Relaxed structures from a DFT study of the aqueous cleavage of the Si-N bond of Si(OH)2-NH in the ring Si(OH)2NH(SiH2NH) (a cluster model of silicon nitride) by water (helped by H3PO4); 3 further explicit waters

They can include metastable forms and fragments. Learned potentials proposed many of the starting structures.

The reactants' complex (17 H, 2 N, 10 O, 1 P and 2 Si atoms, singlet), relaxed in B3LYP-D4 in a continuum of water:
32
pbc="F F F"
O -0.683 1.563 1.644
Si -0.171 0.071 1.99
O 1.427 -0.118 1.87
N -0.919 -0.65 3.343
Si -1.839 -1.833 2.49
N -1.063 -1.176 0.971
O -0.86 1.925 -1.996
O 2.344 0.764 -0.426
P 2.157 -0.194 -1.581
O 0.632 -0.265 -2.026
O 2.938 0.51 -2.802
O 2.611 -1.608 -1.391
O 0.797 2.915 -0.107
O 0.723 -3.086 -0.096
O -2.708 0.12 -0.942
H -0.142 2.149 1.044
H -1.707 -0.764 0.253
H -0.874 -0.426 4.333
H -3.301 -1.646 2.455
H -1.468 -3.245 2.694
H -0.434 -1.866 0.486
H -0.971 2.426 -2.818
H -0.34 2.498 -1.382
H 1.865 0.228 1.033
H 0.125 0.598 -2.068
H 2.938 -0.014 -3.621
H 1.249 3.752 0.076
H 1.498 2.227 -0.272
H 0.316 -3.678 -0.747
H 1.425 -2.596 -0.595
H -2.132 0.83 -1.308
H -3.432 0.588 -0.501

The products' complex (17 H, 2 N, 10 O, 1 P and 2 Si atoms, singlet), relaxed in B3LYP-D4 in a continuum of water:
32
pbc="F F F"
O -2.389 0.842 -3.603
Si -1.336 0.614 -2.371
O -2.194 0.056 -1.091
N -0.595 2.127 -2.01
Si 1.039 2.59 -2.129
N 1.966 1.793 -0.759
O -0.682 -3.973 2.812
O 1.389 -0.958 -0.741
P 0.878 -1.516 0.561
O -0.425 -0.651 0.936
O 0.602 -2.982 0.648
O 1.924 -1.185 1.74
O 0.305 2.054 1.513
O -0.157 -0.418 -2.834
O -1.738 -1.49 3
H -2.997 0.124 -3.837
H -1.659 -0.208 -0.309
H -1.305 -4.655 2.517
H 1.711 2.096 -3.341
H 1.205 4.036 -1.902
H 2.962 2.043 -0.728
H 2.19 -0.25 1.777
H -0.194 -3.69 1.995
H 1.897 0.745 -0.803
H -0.933 -0.968 1.765
H 1.535 2.037 0.164
H -1.201 2.811 -1.549
H 0.651 2.079 2.417
H -0.022 1.138 1.391
H 0.442 -0.737 -2.104
H -1.439 -1.07 3.821
H -1.428 -2.433 3.054

An intermediate (17 H, 2 N, 10 O, 1 P and 2 Si atoms, singlet), relaxed in B3LYP-D4 in a continuum of water:
32
pbc="F F F"
O 1.302 0.428 -0.348
Si 0.915 -1.117 0.112
O 2.121 -2.025 0.79
N -0.579 -1.822 -0.477
Si -0.062 -2.615 -1.918
N 1.512 -1.779 -1.719
O 0.632 2.631 1.094
O -0.258 1.648 -2.207
P -1.748 1.739 -1.618
O -2.571 2.548 -2.557
O -2.299 0.227 -1.67
O -1.68 2.172 -0.166
O 0.178 -0.686 1.711
O 1.359 1.052 3.198
O -2.123 0.372 1.732
H 1.163 1.177 0.285
H 2.087 -2.143 1.751
H -1.346 -2.098 0.136
H 0.106 -4.08 -1.84
H -0.753 -2.213 -3.157
H 2.348 -2.371 -1.691
H -0.253 2.57 0.639
H 1.052 3.441 0.767
H 0.382 1.193 -1.6
H 1.705 -1.024 -2.384
H -1.739 -0.425 -1.182
H 0.709 -0.083 2.342
H -0.788 -0.304 1.713
H 2.325 0.981 3.249
H 1.179 1.778 2.554
H -2.833 -0.226 1.454
H -2.045 1.055 1.005

An intermediate (17 H, 2 N, 10 O, 1 P and 2 Si atoms, singlet), relaxed in B3LYP-D4 in a continuum of water:
32
pbc="F F F"
O 0.983 0.706 0.283
Si 1.266 -0.06 -1.157
O 1.916 0.88 -2.359
N 3.161 -0.488 -0.516
Si 2.802 -2.239 -0.686
N 1.246 -1.794 -1.232
O -2.163 -1.493 -0.825
O -3.076 -0.098 1.225
P -2.282 0.976 1.908
O -3.365 1.942 2.597
O -1.336 1.785 1.048
O -1.498 0.413 3.174
O -0.427 0.08 -1.81
O 0.833 -0.698 2.621
O -1.667 2.319 -1.54
H 1.005 -0.254 1.755
H 1.311 1.165 -3.059
H 3.892 -0.114 -1.128
H 2.885 -2.931 0.617
H 3.699 -2.883 -1.669
H 0.467 -2.372 -1.535
H -2.536 -0.978 -0.051
H -2.908 -1.637 -1.43
H -1.63 2.252 -0.547
H -2.98 2.719 3.037
H 0.09 1.099 0.479
H -1.133 -0.58 -1.44
H -0.874 0.998 -1.798
H -0.62 -0.04 2.97
H 3.363 -0.152 0.43
H -1.164 3.116 -1.769
H 0.741 -1.639 2.408
